Relaxed structures: PdSe2 on ZrSeS

In the stack, the two sheets are strained by up to about 3% to share a cell.

The stack (Pd16S22Se54Zr22), relaxed in r2SCAN+rVV10:
114
Lattice="12.9641 0 0 3.202 20.4427 0 0 0 21.7366" pbc="T T F"
Se 4.323 0.004 6.997
Se 1.082 1.86 7.002
Se 7.56 1.857 6.991
Se 4.316 3.714 6.999
Se 10.803 3.72 6.997
Se 1.071 5.577 6.999
Se 7.558 5.577 6.994
Se 4.306 7.435 6.989
Se 10.793 7.436 6.999
Se 7.55 9.295 6.998
Se 14.027 9.292 6.996
Se 10.783 11.15 6.999
Se 4.304 11.154 6.995
Se 7.539 13.01 6.998
Se 14.021 13.013 6.995
Se 4.296 14.867 6.997
Se 10.776 14.871 6.996
Se 7.534 16.727 7.001
Se 14.016 16.728 6.995
Se 4.289 18.587 6.998
Se 10.77 18.586 7
Se 14.01 20.44 6.994
Zr 6.483 0.004 8.615
Zr 3.239 1.857 8.627
Zr 9.722 1.855 8.619
Zr 6.48 3.713 8.614
Zr 12.957 3.72 8.621
Zr 3.236 5.577 8.614
Zr 9.711 5.573 8.617
Zr 6.468 7.435 8.614
Zr 12.948 7.434 8.619
Zr 3.225 9.29 8.614
Zr 9.707 9.291 8.624
Zr 6.46 11.153 8.617
Zr 12.948 11.151 8.618
Zr 3.218 13.009 8.617
Zr 9.699 13.01 8.615
Zr 6.456 14.864 8.625
Zr 12.938 14.872 8.618
Zr 3.209 16.726 8.618
Zr 9.695 16.725 8.622
Zr 6.445 18.588 8.618
Zr 12.933 18.581 8.62
Zr 3.201 20.439 8.622
S 11.871 1.849 10.003
S 5.401 1.858 10.022
S 2.149 3.722 10.018
S 8.631 3.709 9.997
S 5.393 5.578 9.989
S 11.867 5.574 10.026
S 2.152 7.435 10.004
S 8.621 7.429 10.018
S 5.373 9.289 9.996
S 11.863 9.293 10.023
S 8.618 11.148 10.018
S 2.13 11.157 10
S 5.372 13.003 10.029
S 11.857 13.014 9.995
S 8.613 14.865 10.023
S 15.09 14.866 10.009
S 5.366 16.717 10.003
S 11.846 16.73 10.022
S 8.602 18.595 10.003
S 15.089 18.578 10.018
S 5.358 20.437 10.024
S 11.85 20.438 10.002
Se 3.299 2.293 13.217
Se 12.952 2.48 13.233
Se 8.561 4.865 13.234
Se 5.235 5.029 13.245
Se 13.819 7.404 13.223
Se 10.506 7.588 13.22
Se 6.132 9.973 13.24
Se 2.805 10.134 13.234
Se 11.379 12.506 13.228
Se 8.057 12.7 13.218
Se 3.692 15.078 13.219
Se 13.323 15.253 13.213
Se 8.942 17.619 13.223
Se 5.619 17.816 13.232
Se 14.204 20.192 13.214
Se 10.871 20.367 13.225
Pd 0.313 0.169 13.965
Pd 9.422 1.452 13.964
Pd 5.575 2.721 13.964
Pd 1.724 4.007 13.971
Pd 10.838 5.28 13.965
Pd 6.981 6.566 13.968
Pd 3.134 7.832 13.968
Pd 12.244 9.117 13.966
Pd 8.401 10.391 13.969
Pd 4.543 11.674 13.966
Pd 13.658 12.946 13.96
Pd 9.803 14.226 13.963
Pd 5.957 15.504 13.97
Pd 15.067 16.783 13.959
Pd 11.217 18.056 13.961
Pd 7.365 19.337 13.966
Se 5.898 0.419 14.742
Se 2.58 0.591 14.735
Se 11.161 2.977 14.731
Se 7.84 3.149 14.734
Se 3.454 5.531 14.746
Se 13.101 5.703 14.741
Se 8.724 8.087 14.729
Se 5.399 8.26 14.737
Se 13.981 10.642 14.732
Se 6.28 13.201 14.732
Se 2.961 13.372 14.729
Se 11.544 15.752 14.729
Se 8.224 15.921 14.746
Se 3.836 18.312 14.738
Se 13.485 18.483 14.727
Se 10.662 10.809 14.751
